Relaxed structures: Fm-3m RbBr(100) on P4/mmm K2PtCl4(201)

6 cells of RbBr(100) on 2 of K2PtCl4(201), with [001] along [010]; the film is strained by +3.9% and +1.7% in the plane and −0.4% along its normal. The learned potential PET-MAD placed the film on the substrate, for up to three pairs of terminations. DFT then relaxed up to 6 Å on each side of the interface, with the rest of the substrate held and the rest of the film rigid, and the same atoms of each slab alone.

The interface (36 Br, 56 Cl, 28 K, 14 Pt and 36 Rb atoms), relaxed in r2SCAN+rVV10:
170
Lattice="6.9727 0 0 0 21.3718 0 0 0 51.84" pbc="T T F"
Cl 1.605 6.821 6.807
Cl 5.354 6.829 6.8
K 3.475 9.149 6.804
Cl 1.605 17.507 6.807
Cl 5.354 17.515 6.8
K 3.475 19.835 6.804
Pt 6.966 7.907 8.036
Pt 6.966 18.593 8.036
K 3.485 6.173 9.326
Cl 1.644 9.004 9.26
Cl 5.318 9.01 9.26
K 3.485 16.859 9.326
Cl 1.644 19.69 9.26
Cl 5.318 19.696 9.26
Cl 1.653 3.598 9.483
Cl 5.32 3.599 9.482
Cl 1.653 14.284 9.483
Cl 5.32 14.284 9.482
K 0.002 1.024 9.605
K 0.002 11.71 9.605
Pt 0 4.665 10.714
Pt 0 15.351 10.714
Cl 1.641 5.766 11.937
Cl 5.33 5.767 11.94
Cl 1.641 16.451 11.937
Cl 5.33 16.453 11.94
K 0.001 8.47 12.041
K 0.001 19.156 12.041
K 3.484 3.175 12.062
K 3.484 13.861 12.062
Cl 1.654 0.513 12.157
Cl 5.318 0.518 12.154
Cl 1.654 11.199 12.157
Cl 5.318 11.204 12.154
Pt 0 1.586 13.378
Pt 0 12.272 13.378
Cl 1.636 2.654 14.618
Cl 5.336 2.654 14.618
Cl 1.636 13.34 14.618
Cl 5.336 13.34 14.618
K 3.486 0.052 14.699
K 0 5.395 14.699
K 3.486 10.738 14.699
K 0 16.081 14.699
Cl 1.636 8.136 14.78
Cl 5.336 8.136 14.78
Cl 1.636 18.822 14.78
Cl 5.336 18.822 14.78
Pt 0 9.204 16.02
Pt 0 19.89 16.02
K 0 2.327 17.341
K 3.486 7.67 17.341
Cl 1.636 10.272 17.26
Cl 5.336 10.272 17.26
K 0 13.013 17.341
K 3.486 18.356 17.341
Cl 1.636 20.958 17.26
Cl 5.336 20.958 17.26
Cl 1.636 5.068 17.422
Cl 5.336 5.068 17.422
Cl 1.636 15.754 17.422
Cl 5.336 15.754 17.422
Pt 0 6.136 18.662
Pt 0 16.822 18.662
Cl 1.646 7.205 19.878
Cl 5.328 7.205 19.879
Cl 1.641 17.89 19.89
Cl 5.332 17.891 19.891
K 3.49 4.596 19.975
K 0.002 9.96 19.977
K 3.488 15.294 20.02
Cl 1.633 2.033 20.126
Cl 5.35 2.034 20.128
Cl 1.627 12.735 20.139
Cl 5.351 12.735 20.139
K 0.004 20.654 20.052
Pt 0.006 3.125 21.346
Pt 0.003 13.795 21.393
K 0.005 6.879 22.505
K 0.002 17.573 22.526
Cl 1.669 4.199 22.565
Cl 5.319 4.199 22.569
Cl 1.646 9.482 22.592
Cl 5.339 9.482 22.595
Cl 1.654 14.84 22.648
Cl 5.325 14.839 22.649
K 3.492 11.993 22.702
Cl 1.645 20.197 22.721
Cl 5.345 20.201 22.724
K 3.495 1.351 22.75
Pt 0.007 10.47 23.88
Pt 0.011 21.268 23.965
K 0.015 3.494 25.041
K 0.006 13.878 25.108
Cl 1.644 0.926 25.235
Cl 5.356 0.929 25.237
Cl 1.68 11.396 25.189
Cl 5.309 11.396 25.191
Br 0.021 5.541 27.534
Rb 3.513 20.239 27.505
Rb 0.021 9.576 27.68
Br 3.522 16.268 27.676
Rb 3.51 12.696 27.935
Rb 3.508 5.8 27.988
Br 3.508 9.207 28.042
Br 0.027 19.867 28.03
Rb 0.02 1.837 28.144
Br 3.505 2.394 28.062
Br 0.025 13.185 28.173
Rb 0.035 16.581 28.183
Rb 0.034 5.745 31.248
Br 0.033 9.286 31.248
Rb 3.526 16.429 31.244
Br 3.523 19.985 31.227
Br 3.521 12.86 31.346
Br 0.033 2.194 31.426
Rb 3.52 2.151 31.39
Br 3.521 5.733 31.355
Rb 3.519 9.298 31.365
Rb 0.035 12.836 31.442
Br 0.04 16.422 31.447
Rb 0.037 19.975 31.383
Rb 0.038 2.172 34.764
Br 3.524 2.172 34.764
Br 0.038 5.734 34.764
Rb 3.524 5.734 34.764
Rb 0.038 9.296 34.764
Br 3.524 9.296 34.764
Br 0.038 12.858 34.764
Rb 3.524 12.858 34.764
Rb 0.038 16.42 34.764
Br 3.524 16.42 34.764
Br 0.038 19.982 34.764
Rb 3.524 19.982 34.764
Br 0.038 2.172 38.179
Rb 3.524 2.172 38.179
Rb 0.038 5.734 38.179
Br 3.524 5.734 38.179
Br 0.038 9.296 38.179
Rb 3.524 9.296 38.179
Rb 0.038 12.858 38.179
Br 3.524 12.858 38.179
Br 0.038 16.42 38.179
Rb 3.524 16.42 38.179
Rb 0.038 19.982 38.179
Br 3.524 19.982 38.179
Rb 0.05 2.18 41.608
Br 3.519 2.17 41.601
Br 0.032 5.732 41.601
Rb 3.536 5.742 41.608
Rb 0.05 9.304 41.608
Br 3.519 9.293 41.601
Br 0.032 12.855 41.601
Rb 3.536 12.866 41.608
Rb 0.05 16.428 41.608
Br 3.519 16.417 41.601
Br 0.032 19.979 41.601
Rb 3.536 19.99 41.608
Br 0.037 2.169 45.01
Rb 3.525 2.171 45.007
Rb 0.038 5.733 45.007
Br 3.524 5.731 45.01
Br 0.037 9.293 45.01
Rb 3.525 9.295 45.007
Rb 0.038 12.857 45.007
Br 3.524 12.855 45.01
Br 0.037 16.417 45.01
Rb 3.525 16.419 45.007
Rb 0.038 19.981 45.007
Br 3.524 19.979 45.01

The strained slab of Fm-3m RbBr(100) alone (36 Br and 36 Rb atoms), relaxed in r2SCAN+rVV10:
72
Lattice="6.9727 0 0 0 21.3718 0 0 0 30.24" pbc="T T F"
Rb 0.042 2.149 6.592
Br 3.527 2.156 6.58
Br 0.042 5.728 6.581
Rb 3.528 5.723 6.582
Rb 0.042 9.283 6.597
Br 3.527 9.301 6.58
Br 0.042 12.849 6.578
Rb 3.53 12.849 6.586
Rb 0.043 16.412 6.597
Br 3.529 16.416 6.588
Br 0.042 19.979 6.577
Rb 3.53 19.969 6.593
Br 0.047 2.163 9.99
Rb 3.536 2.164 9.98
Rb 0.05 5.73 9.98
Br 3.534 5.729 9.985
Br 0.047 9.294 9.997
Rb 3.535 9.286 9.979
Rb 0.05 12.843 9.981
Br 3.533 12.853 9.988
Br 0.048 16.419 9.991
Rb 3.537 16.414 9.979
Rb 0.05 19.976 9.978
Br 3.534 19.979 9.997
Rb 0.047 2.166 13.417
Br 3.533 2.166 13.417
Br 0.047 5.728 13.417
Rb 3.533 5.728 13.417
Rb 0.047 9.29 13.417
Br 3.533 9.29 13.417
Br 0.047 12.851 13.417
Rb 3.533 12.851 13.417
Rb 0.047 16.413 13.417
Br 3.533 16.413 13.417
Br 0.047 19.975 13.417
Rb 3.533 19.975 13.417
Br 0.047 2.166 16.833
Rb 3.533 2.166 16.833
Rb 0.047 5.728 16.833
Br 3.533 5.728 16.833
Br 0.047 9.29 16.833
Rb 3.533 9.29 16.833
Rb 0.047 12.851 16.833
Br 3.533 12.851 16.833
Br 0.047 16.413 16.833
Rb 3.533 16.413 16.833
Rb 0.047 19.975 16.833
Br 3.533 19.975 16.833
Rb 0.058 2.174 20.261
Br 3.527 2.163 20.255
Br 0.041 5.725 20.255
Rb 3.545 5.736 20.261
Rb 0.058 9.298 20.261
Br 3.527 9.287 20.255
Br 0.041 12.849 20.255
Rb 3.545 12.86 20.261
Rb 0.058 16.422 20.261
Br 3.527 16.411 20.255
Br 0.041 19.973 20.255
Rb 3.545 19.983 20.261
Br 0.046 2.163 23.663
Rb 3.534 2.165 23.66
Rb 0.047 5.727 23.66
Br 3.533 5.725 23.663
Br 0.046 9.287 23.663
Rb 3.534 9.289 23.66
Br 3.533 12.849 23.663
Rb 0.047 12.851 23.66
Br 0.046 16.411 23.663
Rb 3.534 16.413 23.66
Rb 0.047 19.975 23.66
Br 3.533 19.973 23.663
